Relaxed structures: Ni3Sn4 with Zn on 2 of 9 Ni sites

The cell and atoms relaxed within their starting symmetry. The learned potential PET-MAD chose the sites of any additives.

The crystal (Ni7Sn12Zn2), relaxed in r2SCAN:
{"group": "P-1", "cell": {"a": 6.722, "b": 7.313, "c": 8.719, "alpha": 74.67, "beta": 72.95, "gamma": 76.73}, "sites": [["Ni", "1a", 0, 0, 0], ["Ni", "2i", 0.0176, 0.326, 0.111], ["Ni", "2i", 0.3288, 0.6515, 0.329], ["Ni", "2i", 0.3465, 0.0104, 0.4265], ["Sn", "2i", 0.0166, 0.6688, 0.1961], ["Sn", "2i", 0.0511, 0.7846, 0.5564], ["Sn", "2i", 0.2825, 0.898, 0.7604], ["Sn", "2i", 0.3032, 0.9913, 0.1321], ["Sn", "2i", 0.3563, 0.4478, 0.8959], ["Sn", "2i", 0.3743, 0.3226, 0.5462], ["Zn", "2i", 0.3176, 0.3405, 0.2358]]}
